Relaxed point defects in IrPd31Ca4La4Al8 (Pmmm)

Each is one defect in a periodic cell, named by the atoms that it adds and removes. Nearby atoms may have rearranged, and its site needn't be the most stable one. Unless it was free, the lattice is the bulk crystal's, which may come from another functional.

One interstitial B atom (Al32BCa16Ir4La16Pd124, net moment 1.9 μB), relaxed in r2SCAN with the lattice free:
193
Lattice="0 8.313 0 16.6583 0 0 0 -20.7825 -23.1005" pbc="T T T"
Pd 16.656 -18.708 -21.056
Ca 2.023 -16.63 -21.078
La 6.167 -16.63 -21.07
La 10.486 -16.63 -21.07
Ca 14.63 -16.63 -21.078
Pd 16.656 -14.551 -21.057
Ca 2.023 -12.473 -21.078
La 6.167 -12.472 -21.07
La 10.486 -12.472 -21.07
Ca 14.63 -12.473 -21.078
Pd 4.101 -18.708 -21.007
Pd 8.327 -18.708 -20.981
Pd 12.553 -18.708 -21.007
Pd 4.1 -14.551 -21.005
Pd 8.327 -14.551 -20.98
Pd 12.553 -14.551 -21.005
Pd 16.656 -16.627 -18.874
Pd 2.044 -14.551 -18.872
Pd 14.61 -14.551 -18.872
Pd 16.656 -12.475 -18.874
Pd 2.046 -10.395 -18.875
Pd 14.607 -10.395 -18.875
Pd 4.103 -16.63 -18.847
Pd 8.327 -16.63 -18.834
Pd 12.55 -16.63 -18.847
Pd 6.218 -14.551 -18.835
Pd 10.436 -14.551 -18.835
Pd 4.103 -12.473 -18.847
Pd 8.327 -12.472 -18.834
Pd 12.55 -12.473 -18.847
Pd 6.216 -10.395 -18.833
Pd 10.438 -10.395 -18.833
Al 4.112 -14.551 -17.34
Al 8.327 -14.551 -17.331
Al 12.542 -14.551 -17.34
Al 16.656 -14.551 -17.324
Al 2.031 -12.473 -17.336
Al 6.204 -12.473 -17.332
Al 10.45 -12.473 -17.332
Al 14.622 -12.473 -17.336
Al 4.108 -10.395 -17.336
Al 8.327 -10.395 -17.33
Al 12.545 -10.395 -17.336
Al 16.656 -10.395 -17.339
Al 2.031 -8.317 -17.336
Al 6.204 -8.316 -17.332
Al 10.45 -8.316 -17.332
Al 14.622 -8.317 -17.336
Pd 4.106 -12.472 -15.823
Pd 8.327 -12.473 -15.829
Pd 12.548 -12.472 -15.823
Pd 16.656 -12.467 -15.794
Pd 2.049 -10.395 -15.8
Pd 6.214 -10.395 -15.83
Pd 10.439 -10.395 -15.83
Pd 14.605 -10.395 -15.8
Pd 4.106 -8.318 -15.823
Pd 8.327 -8.317 -15.829
Pd 12.548 -8.318 -15.823
Pd 16.656 -8.322 -15.794
Pd 2.059 -6.238 -15.804
Pd 6.215 -6.238 -15.831
Pd 10.439 -6.238 -15.831
Pd 14.595 -6.238 -15.804
Pd 16.656 -6.238 -13.758
Pd 4.113 -10.395 -13.661
Pd 8.327 -10.395 -13.68
Pd 12.541 -10.395 -13.661
Pd 4.118 -6.238 -13.68
Pd 8.327 -6.238 -13.678
Pd 12.536 -6.238 -13.68
Pd 16.656 -10.395 -13.628
Ca 2.029 -8.33 -13.58
La 6.173 -8.317 -13.589
La 10.48 -8.317 -13.589
Ca 14.625 -8.33 -13.58
La 6.173 -4.16 -13.589
La 10.48 -4.16 -13.589
Ca 2.029 -4.147 -13.58
Ca 14.625 -4.147 -13.58
Pd 4.116 -8.338 -11.551
Pd 8.327 -8.31 -11.551
Pd 12.537 -8.338 -11.551
Ir 16.656 -8.301 -11.551
Pd 2.184 -6.238 -11.551
Pd 6.223 -6.238 -11.551
Pd 10.431 -6.238 -11.551
Pd 14.469 -6.238 -11.551
B 16.656 -6.238 -11.551
Pd 8.327 -4.166 -11.551
Ir 16.656 -4.176 -11.551
Pd 4.116 -4.139 -11.551
Pd 12.537 -4.139 -11.551
Pd 2.034 -2.082 -11.551
Pd 6.243 -2.082 -11.551
Pd 10.41 -2.082 -11.551
Pd 14.619 -2.082 -11.551
Ca 2.029 -8.33 -9.522
La 6.173 -8.317 -9.513
La 10.48 -8.317 -9.513
Ca 14.625 -8.33 -9.522
La 6.173 -4.16 -9.513
La 10.48 -4.16 -9.513
Ca 2.029 -4.147 -9.522
Ca 14.625 -4.147 -9.522
Pd 16.656 -2.082 -9.474
Pd 4.118 -6.238 -9.422
Pd 8.327 -6.238 -9.424
Pd 12.536 -6.238 -9.422
Pd 4.113 -2.082 -9.441
Pd 8.327 -2.082 -9.421
Pd 12.541 -2.082 -9.441
Pd 16.656 -6.238 -9.343
Pd 2.059 -6.238 -7.298
Pd 6.215 -6.238 -7.271
Pd 10.439 -6.238 -7.271
Pd 14.595 -6.238 -7.298
Pd 4.106 -4.159 -7.279
Pd 8.327 -4.16 -7.272
Pd 12.548 -4.159 -7.279
Pd 16.656 -4.154 -7.308
Pd 2.049 -2.082 -7.302
Pd 6.214 -2.082 -7.271
Pd 10.439 -2.082 -7.271
Pd 14.605 -2.082 -7.302
Pd 4.106 -0.005 -7.279
Pd 8.327 -0.004 -7.272
Pd 12.548 -0.005 -7.279
Pd 16.656 -0.009 -7.308
Al 2.031 -4.16 -5.766
Al 6.204 -4.16 -5.769
Al 10.45 -4.16 -5.769
Al 14.622 -4.16 -5.766
Al 4.108 -2.082 -5.765
Al 8.327 -2.082 -5.771
Al 12.545 -2.082 -5.765
Al 16.656 -2.082 -5.762
Al 2.031 -0.004 -5.766
Al 6.204 -0.003 -5.769
Al 10.45 -0.003 -5.769
Al 14.622 -0.004 -5.766
Al 4.112 2.075 -5.762
Al 8.327 2.075 -5.771
Al 12.542 2.075 -5.762
Al 16.656 2.075 -5.777
Pd 6.216 -2.082 -4.268
Pd 10.438 -2.082 -4.268
Pd 4.103 -0.004 -4.255
Pd 8.327 -0.004 -4.268
Pd 12.55 -0.004 -4.255
Pd 6.218 2.075 -4.267
Pd 10.436 2.075 -4.267
Pd 4.103 4.153 -4.255
Pd 8.327 4.154 -4.268
Pd 12.55 4.153 -4.255
Pd 2.046 -2.082 -4.227
Pd 14.607 -2.082 -4.227
Pd 16.656 -0.001 -4.228
Pd 2.044 2.075 -4.23
Pd 14.61 2.075 -4.23
Pd 16.656 4.151 -4.228
Pd 4.1 2.075 -2.096
Pd 8.327 2.075 -2.122
Pd 12.553 2.075 -2.096
Pd 4.101 6.231 -2.095
Pd 8.327 6.231 -2.121
Pd 12.553 6.231 -2.095
Ca 2.023 -0.004 -2.024
La 6.167 -0.004 -2.032
La 10.486 -0.004 -2.032
Ca 14.63 -0.004 -2.024
Pd 16.656 2.075 -2.045
Ca 2.023 4.153 -2.024
La 6.167 4.154 -2.032
La 10.486 4.154 -2.032
Ca 14.63 4.153 -2.024
Pd 16.656 6.231 -2.045
Pd 2.007 2.075 -0.001
Pd 6.23 2.075 -0.001
Pd 10.424 2.075 -0.001
Pd 14.647 2.075 -0.001
Pd 4.098 4.153 -0.001
Pd 8.327 4.153 -0.001
Pd 12.556 4.153 -0.001
Ir 16.656 4.153 -0.001
Pd 2.007 6.231 0
Pd 6.23 6.231 0
Pd 10.424 6.231 0
Pd 14.647 6.231 0
Pd 4.098 8.309 -0.001
Pd 8.327 8.309 -0.001
Pd 12.556 8.309 -0.001
Ir 16.656 8.309 -0.001
